Relaxed structures from a DFT study of interstitial C at the metastable form of the coincidence interface of Al-terminated θ-CuAl2(001) with N-terminated WC-type TaN(0001)

They can include metastable forms and reference structures, such as a clean host or a free molecule. Learned potentials proposed many of the starting structures, and made any amorphous part.

A slab (Al70CCu35N60Ta45), relaxed in r2SCAN with the first 48 atoms held:
211
Lattice="6.0007 6.0007 0 -12.0015 6.0007 0 0 0 35.68" pbc="T T F"
Ta 0.406 1.334 13.439
Ta 2.379 3.336 13.401
Ta -6.038 5.78 13.444
Ta -8.828 6.54 13.379
Ta -4.007 7.711 13.428
Ta -4.772 10.523 13.443
Ta -2.414 2.139 13.466
Ta -5.202 2.934 13.484
Ta -0.398 4.147 13.478
Ta -3.206 4.921 13.535
Ta 4.409 5.306 13.467
Ta 1.585 6.112 13.48
Ta -1.187 6.921 13.515
Ta -6.847 8.548 13.485
Ta -2.041 9.744 13.464
N 0.813 2.938 14.83
N -1.954 3.702 14.824
N -4.922 4.561 14.791
N -7.68 5.395 14.809
N 0.007 5.747 14.82
N -10.389 6.131 14.807
N -2.795 6.582 14.825
N -5.625 7.399 14.766
N 2.019 7.687 14.844
N -8.499 8.133 14.788
N -3.623 9.255 14.849
N -1.195 0.928 14.883
N 2.797 4.888 14.87
N -6.329 10.164 14.871
N -0.79 8.56 15.039
Al -6.528 4.344 15.823
Al -5.279 8.895 15.844
Al -0.747 2.615 15.869
Al 3.145 6.457 15.865
Al -8.827 6.557 15.943
Al -2.45 8.074 15.897
Al -5.905 11.74 15.856
Al 2.391 3.307 15.981
Cu -4.434 6.116 15.994
Al 0.831 8.003 16.276
Cu -2.296 4.646 16.617
Al 0.194 5.395 16.667
Al -6.345 6.666 17.546
Al -4.558 4.31 17.619
Cu -1.106 0.701 17.705
Cu -2.805 2.608 17.842
Cu -3.472 9.281 17.811
Cu -8.476 8.254 17.87
C -2.414 8.138 6.068
N -2.764 6.819 6.332
N -1.095 8.488 6.33
N -3.384 9.107 6.274
N -1.285 1.007 6.536
N 0.748 2.96 6.506
N -2.051 3.823 6.511
N -4.869 4.594 6.495
N 2.765 4.98 6.509
N -7.659 5.355 6.521
N -0.048 5.773 6.539
N -10.43 6.127 6.488
N -5.633 7.385 6.525
N 1.903 7.776 6.511
N -8.453 8.181 6.478
N -6.405 10.154 6.495
Ta -8.833 6.553 7.528
Ta -6.831 8.555 7.54
Ta 0.385 1.3 7.565
Ta -2.471 2.194 7.567
Ta -5.254 2.968 7.601
Ta 2.372 3.353 7.55
Ta -0.43 4.131 7.566
Ta -3.245 4.976 7.603
Ta 4.422 5.338 7.572
Ta -6.01 5.732 7.575
Ta 1.593 6.154 7.568
Ta -4.791 10.514 7.603
Ta -1.154 6.878 7.689
Ta -4.106 7.722 7.677
Ta -1.999 9.829 7.677
N -1.206 0.926 9.143
N 0.786 2.931 9.122
N -2.022 3.736 9.149
N -4.797 4.521 9.148
N 2.795 4.938 9.126
N -10.428 6.123 9.118
N -2.81 6.531 9.149
N 1.988 7.744 9.148
N -8.413 8.14 9.116
N -0.809 8.535 9.147
N -3.611 9.335 9.135
N -6.403 10.147 9.126
N -7.604 5.336 9.166
N -0.005 5.732 9.164
N -5.617 7.332 9.17
Ta 0.386 1.331 10.54
Ta 2.39 3.335 10.529
Ta -8.813 6.533 10.524
Ta -6.812 8.536 10.546
Ta -4.811 10.531 10.545
Ta -2.408 2.13 10.56
Ta -5.206 2.93 10.573
Ta -0.41 4.129 10.563
Ta -3.206 4.927 10.58
Ta 4.394 5.334 10.552
Ta -6.006 5.73 10.563
Ta 1.597 6.133 10.565
Ta -1.205 6.93 10.59
Ta -4.005 7.726 10.566
Ta -2.004 9.726 10.57
N -1.211 0.93 11.992
N 0.785 2.931 11.975
N -2.015 3.737 12.02
N -4.811 4.535 12.023
N 2.799 4.939 11.989
N -7.616 5.335 11.981
N -0.009 5.738 12.014
N -10.423 6.134 11.968
N -2.798 6.517 12.026
N -5.629 7.35 11.983
N 1.987 7.738 12.013
N -8.415 8.143 11.961
N -0.808 8.537 12.024
N -3.607 9.33 11.992
N -6.408 10.135 11.997
Cu 1.27 1.341 17.721
Cu 2.111 6.446 18.09
Cu -0.432 3.442 18.181
Cu -6.977 3.913 18.22
Cu -3.821 6.728 18.235
Cu -6.105 9.142 18.188
Al -8.837 5.575 18.511
Al 3.82 4.665 18.9
Al -2.374 4.768 19.241
Al -1.72 7.692 19.208
Al -5.537 11.481 19.315
Al 1.674 2.99 19.613
Al 0.251 5.697 19.553
Al -4.451 2.562 19.73
Al -1.52 1.545 19.813
Al -5.615 5.472 19.813
Al -7.354 7.47 19.893
Al -4.383 8.655 19.916
Cu 2.406 6.387 20.608
Cu -9.63 6.654 20.572
Cu -6.583 3.388 20.683
Cu -0.571 3.614 20.678
Cu -3.518 6.444 20.701
Cu -6.532 9.599 20.666
Al 4.495 5.576 21.81
Al 0.403 1.525 21.907
Al -7.65 5.466 21.87
Al -1.527 5.564 21.949
Al -2.608 8.514 21.95
Al -8.69 8.625 21.941
Al -4.499 10.519 21.922
Al -2.676 2.567 21.965
Al -4.539 4.384 22.006
Al 1.395 4.518 21.985
Al -5.642 7.389 21.954
Al 0.373 7.428 21.974
Cu -6.657 3.467 23.123
Cu -0.592 3.527 23.115
Cu -9.601 6.507 23.132
Cu -3.565 6.472 23.109
Cu 2.389 6.5 23.14
Cu -6.57 9.543 23.134
Al 3.322 4.411 23.988
Al -7.506 7.414 24.068
Al -4.597 8.505 24.15
Al -5.717 11.675 24.124
Al -1.626 1.568 24.167
Al -5.661 5.49 24.207
Al -2.68 4.413 24.268
Al 1.448 2.437 24.426
Al -4.625 2.48 24.359
Al -8.753 4.476 24.384
Al 0.377 5.456 24.391
Al -1.572 7.401 24.365
Cu -6.695 3.388 25.566
Cu -0.588 3.412 25.59
Cu -3.66 6.6 25.565
Al 2.629 6.349 25.864
Al -6.657 9.767 25.886
Cu -6.007 7.178 26.141
Cu -0.771 0.841 26.321
Cu 2.871 3.926 26.279
Cu 0.24 7.168 26.274
Cu -2.879 2.797 26.372
Al -4.735 4.567 26.516
Al -10.465 5.744 26.541
Al -1.75 5.366 26.604
Al -8.441 7.648 26.556
Al -4.086 9.013 26.676
Al -7.671 5.155 26.824
Cu 1.167 2.306 26.985
Cu 0.802 4.911 27.161
Cu -2.008 7.8 27.225
Al -0.875 3.264 28.18
Al 4.035 5.367 28.164
Al -3.928 6.605 28.17
Al -0.055 8.889 28.248
Al 1.974 7.118 28.416
Al -6.493 8.031 28.513
Al 0.222 0.869 28.792
Al 2.802 3.079 28.754
Al -3.485 3.872 28.756
Al -0.585 6.222 28.821
Al -5.117 10.327 28.897
Al -8.958 6.354 28.978
Al -2.532 9.634 28.977
Al -6.184 5.376 29.136

A slab (Al70CCu35N60Ta45), relaxed in r2SCAN with the first 48 atoms held:
211
Lattice="6.0007 6.0007 0 -12.0015 6.0007 0 0 0 35.68" pbc="T T F"
Ta 0.406 1.334 13.439
Ta 2.379 3.336 13.401
Ta -6.038 5.78 13.444
Ta -8.828 6.54 13.379
Ta -4.007 7.711 13.428
Ta -4.772 10.523 13.443
Ta -2.414 2.139 13.466
Ta -5.202 2.934 13.484
Ta -0.398 4.147 13.478
Ta -3.206 4.921 13.535
Ta 4.409 5.306 13.467
Ta 1.585 6.112 13.48
Ta -1.187 6.921 13.515
Ta -6.847 8.548 13.485
Ta -2.041 9.744 13.464
N 0.813 2.938 14.83
N -1.954 3.702 14.824
N -4.922 4.561 14.791
N -7.68 5.395 14.809
N 0.007 5.747 14.82
N -10.389 6.131 14.807
N -2.795 6.582 14.825
N -5.625 7.399 14.766
N 2.019 7.687 14.844
N -8.499 8.133 14.788
N -3.623 9.255 14.849
N -1.195 0.928 14.883
N 2.797 4.888 14.87
N -6.329 10.164 14.871
N -0.79 8.56 15.039
Al -6.528 4.344 15.823
Al -5.279 8.895 15.844
Al -0.747 2.615 15.869
Al 3.145 6.457 15.865
Al -8.827 6.557 15.943
Al -2.45 8.074 15.897
Al -5.905 11.74 15.856
Al 2.391 3.307 15.981
Cu -4.434 6.116 15.994
Al 0.831 8.003 16.276
Cu -2.296 4.646 16.617
Al 0.194 5.395 16.667
Al -6.345 6.666 17.546
Al -4.558 4.31 17.619
Cu -1.106 0.701 17.705
Cu -2.805 2.608 17.842
Cu -3.472 9.281 17.811
Cu -8.476 8.254 17.87
N -1.285 1.008 6.515
N 0.716 3.008 6.51
N -2.081 3.806 6.535
N -4.876 4.602 6.535
N 2.718 5.011 6.513
N -7.678 5.402 6.508
N -0.08 5.806 6.534
N -10.485 6.207 6.499
N -2.877 6.602 6.536
N -5.68 7.405 6.512
N 1.92 7.806 6.533
N -8.482 8.209 6.498
N -0.877 8.601 6.533
N -3.679 9.405 6.512
N -6.485 10.209 6.506
Ta 0.368 1.355 7.564
Ta -2.43 2.154 7.592
Ta -5.227 2.952 7.6
Ta 2.369 3.357 7.561
Ta -0.429 4.154 7.589
Ta -3.226 4.952 7.605
Ta 4.369 5.357 7.573
Ta -6.029 5.753 7.578
Ta 1.571 6.155 7.591
Ta -8.831 6.556 7.553
Ta -1.226 6.951 7.602
Ta -4.029 7.754 7.579
Ta -6.83 8.556 7.566
Ta -2.028 9.753 7.578
Ta -4.831 10.555 7.564
N -1.212 0.933 9.141
N 0.786 2.935 9.135
N 2.791 4.938 9.14
N -7.603 5.325 9.136
N -10.412 6.129 9.124
N -5.606 7.33 9.14
N -8.407 8.135 9.124
N -3.603 9.326 9.14
N -6.409 10.132 9.134
N -2.01 3.733 9.162
N -4.803 4.528 9.163
N -0.008 5.734 9.161
N -2.801 6.525 9.165
N 1.991 7.733 9.161
N -0.803 8.527 9.162
Ta 0.388 1.331 10.541
Ta 2.391 3.334 10.535
Ta -8.81 6.53 10.524
Ta -6.809 8.534 10.547
Ta -4.809 10.529 10.542
Ta -2.409 2.132 10.571
Ta -5.208 2.931 10.581
Ta -0.411 4.133 10.568
Ta -3.208 4.929 10.588
Ta 4.394 5.333 10.554
Ta -6.007 5.731 10.555
Ta 1.593 6.134 10.569
Ta -1.205 6.93 10.585
Ta -4.005 7.725 10.554
Ta -2.004 9.727 10.557
N -1.21 0.93 11.993
N 0.785 2.931 11.978
N -2.016 3.737 12.025
N -4.814 4.538 12.027
N 2.799 4.939 11.992
N -7.615 5.333 11.98
N -0.01 5.74 12.019
N -10.423 6.135 11.968
N -2.799 6.519 12.026
N -5.626 7.348 11.982
N 1.987 7.739 12.019
N -8.414 8.142 11.964
N -0.809 8.538 12.023
N -3.607 9.33 11.986
N -6.409 10.135 11.997
Cu 1.278 1.353 17.736
Cu 2.117 6.443 18.101
Cu -0.43 3.436 18.185
Cu -6.978 3.906 18.202
Cu -3.806 6.708 18.23
Cu -6.108 9.14 18.18
Al -8.814 5.574 18.467
Al 3.853 4.673 18.883
Al -2.366 4.762 19.235
Al -1.711 7.68 19.194
Al -5.519 11.455 19.25
Al 1.683 3.063 19.605
Al 0.248 5.691 19.565
Al -1.562 1.515 19.824
Al -4.335 2.538 19.785
Al -5.594 5.472 19.8
Al -7.326 7.482 19.881
Al -4.417 8.583 19.893
Cu -9.636 6.713 20.445
Cu -6.515 3.358 20.636
Cu 2.408 6.301 20.645
Cu -0.574 3.601 20.69
Cu -3.516 6.429 20.708
Cu -6.519 9.601 20.664
Al -7.647 5.436 21.711
Al 0.398 1.522 21.831
Al -4.479 10.522 21.81
Al 4.461 5.533 21.868
Al -1.52 5.558 21.939
Al -2.571 8.52 21.878
Al -4.488 4.366 21.988
Al -5.653 7.359 21.989
Al 0.41 7.409 21.974
Al -8.658 8.649 21.969
Al -2.632 2.489 22.061
Al 1.439 4.476 22.074
Cu -9.581 6.516 22.977
Cu -6.611 3.506 23.08
Cu -0.61 3.514 23.138
Cu -3.563 6.469 23.112
Cu -6.54 9.508 23.124
Cu 2.421 6.48 23.221
Al -5.691 11.687 23.954
Al -8.67 4.51 24.115
Al -7.54 7.39 24.092
Al -4.567 8.505 24.178
Al 1.411 2.453 24.294
Al -4.653 2.571 24.33
Al -2.638 4.489 24.297
Al 3.479 4.461 24.311
Al -5.604 5.49 24.287
Al 0.328 5.498 24.313
Al -1.622 7.495 24.268
Al -1.538 1.542 24.391
Cu -6.688 3.487 25.582
Cu -0.623 3.546 25.636
Cu -3.636 6.585 25.578
Al 2.389 6.613 25.812
Al -6.133 10.014 25.995
Cu -2.951 2.963 26.237
Al -10.232 6.045 26.161
Cu -0.174 6.997 26.152
Cu -5.87 7.497 26.267
Al -8.566 8.469 26.279
Al -3.099 8.987 26.28
Al -7.547 5.682 26.354
Cu 1.051 2.275 26.795
Al -4.756 4.714 26.822
Cu 3.721 4.871 26.808
Al -1.957 5.332 26.884
Cu 1.124 4.851 26.965
Cu -1.393 1.295 27.381
Cu 1.014 8.368 27.683
Al -3.685 7.097 28.232
Al -1.139 9.411 28.168
Al -0.45 3.541 28.33
C -3.075 8.993 28.257
Al -6.767 8.639 28.383
Al -4.463 10.357 28.377
Al 2.526 6.324 28.591
Al -8.734 6.753 28.555
Al 2.514 3.451 28.698
Al -6.164 6.05 28.717
Al -0.183 6.436 28.681
Al -2.983 3.039 28.796
Al 0.718 1.008 28.873
Al 4.923 5.162 28.974
Al -2.242 5.307 29.69

A slab (Al70Cu35N60Ta45), relaxed in r2SCAN with the first 48 atoms held:
210
Lattice="6.0007 6.0007 0 -12.0015 6.0007 0 0 0 35.68" pbc="T T F"
Ta 0.406 1.334 13.439
Ta 2.379 3.336 13.401
Ta -6.038 5.78 13.444
Ta -8.828 6.54 13.379
Ta -4.007 7.711 13.428
Ta -4.772 10.523 13.443
Ta -2.414 2.139 13.466
Ta -5.202 2.934 13.484
Ta -0.398 4.147 13.478
Ta -3.206 4.921 13.535
Ta 4.409 5.306 13.467
Ta 1.585 6.112 13.48
Ta -1.187 6.921 13.515
Ta -6.847 8.548 13.485
Ta -2.041 9.744 13.464
N 0.813 2.938 14.83
N -1.954 3.702 14.824
N -4.922 4.561 14.791
N -7.68 5.395 14.809
N 0.007 5.747 14.82
N -10.389 6.131 14.807
N -2.795 6.582 14.825
N -5.625 7.399 14.766
N 2.019 7.687 14.844
N -8.499 8.133 14.788
N -3.623 9.255 14.849
N -1.195 0.928 14.883
N 2.797 4.888 14.87
N -6.329 10.164 14.871
N -0.79 8.56 15.039
Al -6.528 4.344 15.823
Al -5.279 8.895 15.844
Al -0.747 2.615 15.869
Al 3.145 6.457 15.865
Al -8.827 6.557 15.943
Al -2.45 8.074 15.897
Al -5.905 11.74 15.856
Al 2.391 3.307 15.981
Cu -4.434 6.116 15.994
Al 0.831 8.003 16.276
Cu -2.296 4.646 16.617
Al 0.194 5.395 16.667
Al -6.345 6.666 17.546
Al -4.558 4.31 17.619
Cu -1.106 0.701 17.705
Cu -2.805 2.608 17.842
Cu -3.472 9.281 17.811
Cu -8.476 8.254 17.87
N -1.285 1.008 6.515
N 0.716 3.008 6.51
N -2.081 3.806 6.535
N -4.876 4.602 6.535
N 2.718 5.011 6.513
N -7.678 5.402 6.508
N -0.08 5.806 6.534
N -10.485 6.207 6.499
N -2.877 6.602 6.536
N -5.68 7.405 6.513
N 1.92 7.806 6.534
N -8.482 8.209 6.498
N -0.877 8.601 6.533
N -3.679 9.405 6.512
N -6.485 10.209 6.506
Ta 0.368 1.355 7.565
Ta -2.43 2.154 7.592
Ta -5.227 2.952 7.6
Ta 2.369 3.357 7.561
Ta -0.429 4.154 7.589
Ta -3.226 4.952 7.605
Ta 4.369 5.357 7.573
Ta -6.029 5.753 7.578
Ta 1.571 6.155 7.591
Ta -8.831 6.555 7.553
Ta -1.226 6.951 7.603
Ta -4.029 7.754 7.579
Ta -6.83 8.556 7.566
Ta -2.028 9.753 7.578
Ta -4.831 10.555 7.564
N -1.212 0.933 9.141
N 0.786 2.935 9.135
N 2.791 4.938 9.14
N -7.603 5.325 9.136
N -10.412 6.129 9.124
N -5.606 7.33 9.14
N -8.407 8.135 9.125
N -3.603 9.326 9.14
N -6.409 10.132 9.134
N -2.01 3.733 9.162
N -4.803 4.528 9.163
N -0.008 5.734 9.161
N -2.801 6.525 9.165
N 1.991 7.733 9.161
N -0.803 8.527 9.162
Ta 0.388 1.331 10.541
Ta 2.391 3.334 10.535
Ta -8.81 6.53 10.525
Ta -6.809 8.534 10.547
Ta -4.809 10.529 10.542
Ta -2.409 2.132 10.571
Ta -5.207 2.931 10.581
Ta -0.41 4.133 10.568
Ta -3.208 4.929 10.588
Ta 4.394 5.333 10.554
Ta -6.007 5.731 10.555
Ta 1.593 6.134 10.569
Ta -1.205 6.93 10.585
Ta -4.005 7.725 10.554
Ta -2.004 9.727 10.557
N -1.211 0.93 11.993
N 0.785 2.931 11.978
N -2.016 3.737 12.025
N -4.814 4.538 12.027
N 2.799 4.939 11.992
N -7.615 5.332 11.98
N -0.01 5.74 12.019
N -10.423 6.135 11.968
N -2.799 6.519 12.026
N -5.626 7.348 11.982
N 1.987 7.739 12.019
N -8.414 8.142 11.964
N -0.809 8.538 12.023
N -3.607 9.33 11.986
N -6.409 10.135 11.997
Cu 1.276 1.362 17.747
Cu 2.107 6.449 18.1
Cu -0.438 3.445 18.182
Cu -6.971 3.895 18.206
Cu -3.81 6.708 18.234
Cu -6.11 9.135 18.171
Al -8.803 5.571 18.465
Al 3.848 4.682 18.859
Al -2.376 4.764 19.247
Al -1.726 7.688 19.217
Al -5.51 11.446 19.226
Al 1.68 3.093 19.601
Al 0.238 5.708 19.572
Al -1.556 1.522 19.825
Al -4.355 2.551 19.783
Al -5.598 5.469 19.807
Al -7.318 7.482 19.884
Al -4.422 8.59 19.895
Cu -9.645 6.732 20.421
Cu 2.405 6.327 20.645
Cu -6.531 9.622 20.638
Cu -6.53 3.367 20.654
Cu -0.581 3.614 20.684
Cu -3.525 6.432 20.719
Al -7.644 5.442 21.725
Al 0.39 1.528 21.843
Al -4.495 10.524 21.808
Al 4.463 5.55 21.888
Al -2.59 8.528 21.893
Al -8.67 8.673 21.944
Al -4.501 4.378 22.011
Al -1.526 5.566 21.954
Al -5.649 7.371 21.997
Al 0.404 7.418 21.983
Al -2.634 2.497 22.058
Al 1.433 4.488 22.064
Cu -9.587 6.524 22.927
Cu -6.627 3.506 23.099
Cu -0.602 3.507 23.131
Cu -3.584 6.483 23.134
Cu -6.553 9.503 23.086
Cu 2.414 6.484 23.218
Al -5.629 11.621 24.036
Al -8.694 4.537 24.14
Al -7.575 7.382 24.071
Al -4.578 8.55 24.2
Al 1.442 2.419 24.304
Al -4.645 2.585 24.333
Al 3.493 4.45 24.304
Al -2.631 4.5 24.291
Al -5.626 5.493 24.32
Al 0.321 5.482 24.312
Al -1.654 7.482 24.272
Al -1.491 1.496 24.359
Cu -6.687 3.44 25.582
Cu -0.568 3.492 25.627
Cu -3.7 6.619 25.622
Al 2.389 6.612 25.783
Cu -0.201 6.984 26.139
Al -6.151 9.971 26.115
Cu -2.881 2.959 26.186
Cu -6.025 7.466 26.165
Al -10.229 5.874 26.302
Al -8.493 8.414 26.332
Al -7.585 5.55 26.443
Al -3.097 9.018 26.394
Cu 1.107 2.18 26.81
Al -4.735 4.639 26.842
Cu 3.67 4.86 26.756
Cu 1.102 4.843 26.95
Al -1.955 5.328 26.852
Cu -1.395 1.273 27.328
Cu 1.187 8.227 27.586
Al -4.045 7.12 28.133
Al -0.978 9.25 28.122
Al -0.424 3.49 28.298
Al -6.623 8.389 28.491
Al -4.434 10.134 28.477
Al 2.549 6.274 28.562
Al -8.774 6.654 28.632
Al 2.562 3.407 28.668
Al -0.202 6.444 28.674
Al -2.946 3.069 28.784
Al -6.264 5.753 28.833
Al 0.652 0.899 28.894
Al 4.921 4.995 28.879
Al -2.395 5.453 29.575

A slab (Al70CCu35N60Ta45), relaxed in r2SCAN with the first 48 atoms held:
211
Lattice="6.0007 6.0007 0 -12.0015 6.0007 0 0 0 35.68" pbc="T T F"
Ta 0.406 1.334 13.439
Ta 2.379 3.336 13.401
Ta -6.038 5.78 13.444
Ta -8.828 6.54 13.379
Ta -4.007 7.711 13.428
Ta -4.772 10.523 13.443
Ta -2.414 2.139 13.466
Ta -5.202 2.934 13.484
Ta -0.398 4.147 13.478
Ta -3.206 4.921 13.535
Ta 4.409 5.306 13.467
Ta 1.585 6.112 13.48
Ta -1.187 6.921 13.515
Ta -6.847 8.548 13.485
Ta -2.041 9.744 13.464
N 0.813 2.938 14.83
N -1.954 3.702 14.824
N -4.922 4.561 14.791
N -7.68 5.395 14.809
N 0.007 5.747 14.82
N -10.389 6.131 14.807
N -2.795 6.582 14.825
N -5.625 7.399 14.766
N 2.019 7.687 14.844
N -8.499 8.133 14.788
N -3.623 9.255 14.849
N -1.195 0.928 14.883
N 2.797 4.888 14.87
N -6.329 10.164 14.871
N -0.79 8.56 15.039
Al -6.528 4.344 15.823
Al -5.279 8.895 15.844
Al -0.747 2.615 15.869
Al 3.145 6.457 15.865
Al -8.827 6.557 15.943
Al -2.45 8.074 15.897
Al -5.905 11.74 15.856
Al 2.391 3.307 15.981
Cu -4.434 6.116 15.994
Al 0.831 8.003 16.276
Cu -2.296 4.646 16.617
Al 0.194 5.395 16.667
Al -6.345 6.666 17.546
Al -4.558 4.31 17.619
Cu -1.106 0.701 17.705
Cu -2.805 2.608 17.842
Cu -3.472 9.281 17.811
Cu -8.476 8.254 17.87
C 3.737 5.989 5.768
N -1.382 0.816 6.105
N 2.908 5.106 6.104
N 0.762 2.963 6.452
N -2.054 3.736 6.52
N -7.67 5.394 6.524
N -0.01 5.778 6.519
N -10.479 6.147 6.465
N -2.833 6.559 6.542
N -5.637 7.371 6.507
N 1.989 7.738 6.534
N -8.424 8.204 6.465
N -0.848 8.599 6.55
N -3.645 9.364 6.507
N -6.457 10.181 6.532
N -4.874 4.573 6.551
Ta -0.421 4.144 7.516
Ta -8.888 6.611 7.532
Ta -6.843 8.553 7.53
Ta -4.83 10.567 7.529
Ta 0.356 1.378 7.564
Ta -5.169 2.892 7.605
Ta 2.346 3.368 7.561
Ta -3.218 4.921 7.597
Ta -6.027 5.744 7.571
Ta -1.197 6.941 7.595
Ta -4.016 7.74 7.577
Ta -2.019 9.749 7.572
Ta -2.427 2.15 7.664
Ta 4.407 5.318 7.745
Ta 1.575 6.152 7.663
N -1.218 0.953 9.143
N 0.796 2.926 9.108
N 2.771 4.944 9.142
N -7.594 5.315 9.13
N -10.417 6.143 9.113
N -5.604 7.328 9.129
N -8.421 8.139 9.114
N -3.601 9.324 9.129
N -6.424 10.148 9.139
N -2.027 3.737 9.159
N -4.798 4.529 9.169
N -0.012 5.75 9.158
N -2.801 6.526 9.156
N 1.982 7.743 9.177
N -0.804 8.522 9.167
Ta 0.388 1.332 10.534
Ta 2.39 3.334 10.527
Ta -8.807 6.527 10.514
Ta -6.81 8.531 10.542
Ta -4.806 10.529 10.538
Ta -2.409 2.136 10.582
Ta -5.211 2.935 10.586
Ta -0.412 4.134 10.555
Ta -3.208 4.931 10.588
Ta 4.391 5.336 10.578
Ta -6.004 5.729 10.553
Ta 1.589 6.134 10.581
Ta -1.207 6.93 10.585
Ta -4.005 7.725 10.551
Ta -2.001 9.724 10.555
N -1.208 0.933 11.999
N 0.785 2.932 11.971
N -2.013 3.739 12.025
N -4.814 4.539 12.028
N 2.797 4.937 11.997
N -7.615 5.332 11.979
N -0.012 5.737 12.018
N -10.421 6.134 11.961
N -2.8 6.52 12.026
N -5.627 7.349 11.979
N 1.986 7.74 12.023
N -8.414 8.141 11.957
N -0.811 8.538 12.025
N -3.607 9.331 11.983
N -6.407 10.133 11.997
Cu 1.271 1.341 17.721
Cu 2.112 6.446 18.09
Cu -0.431 3.442 18.181
Cu -6.977 3.912 18.22
Cu -3.821 6.728 18.235
Cu -6.105 9.142 18.188
Al -8.837 5.575 18.511
Al 3.82 4.665 18.9
Al -2.374 4.768 19.241
Al -1.72 7.692 19.209
Al -5.537 11.481 19.315
Al 1.674 2.989 19.613
Al 0.251 5.697 19.554
Al -4.451 2.562 19.73
Al -1.52 1.545 19.813
Al -5.615 5.472 19.813
Al -7.354 7.47 19.893
Al -4.383 8.655 19.916
Cu 2.406 6.387 20.608
Cu -9.63 6.654 20.573
Cu -6.583 3.388 20.684
Cu -0.571 3.614 20.678
Cu -3.518 6.444 20.701
Cu -6.532 9.6 20.666
Al 4.495 5.576 21.81
Al 0.403 1.525 21.907
Al -7.65 5.466 21.87
Al -1.527 5.564 21.95
Al -2.608 8.514 21.95
Al -8.69 8.624 21.941
Al -4.499 10.519 21.921
Al -2.677 2.567 21.966
Al -4.54 4.384 22.006
Al 1.395 4.517 21.985
Al -5.643 7.389 21.954
Al 0.372 7.428 21.974
Cu -6.658 3.467 23.124
Cu -0.592 3.527 23.116
Cu -9.601 6.507 23.132
Cu -3.565 6.472 23.109
Cu 2.389 6.5 23.14
Cu -6.57 9.543 23.133
Al 3.323 4.41 23.989
Al -7.506 7.414 24.069
Al -4.597 8.505 24.149
Al -5.717 11.675 24.124
Al -1.626 1.568 24.167
Al -5.662 5.49 24.207
Al -2.68 4.413 24.268
Al 1.448 2.437 24.426
Al -4.626 2.48 24.359
Al -8.753 4.476 24.384
Al 0.377 5.457 24.391
Al -1.573 7.4 24.365
Cu -6.697 3.387 25.567
Cu -0.589 3.413 25.591
Cu -3.66 6.599 25.565
Al 2.63 6.349 25.865
Al -6.655 9.766 25.888
Cu -6.007 7.177 26.142
Cu -0.771 0.843 26.321
Cu 2.874 3.927 26.281
Cu 0.24 7.168 26.275
Cu -2.88 2.798 26.373
Al -4.737 4.566 26.516
Al -10.465 5.746 26.54
Al -1.752 5.366 26.605
Al -8.44 7.648 26.557
Al -4.082 9.015 26.673
Al -7.673 5.155 26.825
Cu 1.168 2.307 26.984
Cu 0.803 4.911 27.16
Cu -2.009 7.797 27.228
Al -0.875 3.266 28.182
Al 4.037 5.366 28.164
Al -3.934 6.606 28.168
Al -0.056 8.888 28.251
Al 1.976 7.119 28.416
Al -6.495 8.03 28.514
Al 0.222 0.871 28.792
Al 2.802 3.079 28.755
Al -3.486 3.874 28.757
Al -0.582 6.221 28.821
Al -5.121 10.327 28.893
Al -8.961 6.352 28.979
Al -2.535 9.633 28.978
Al -6.187 5.374 29.139
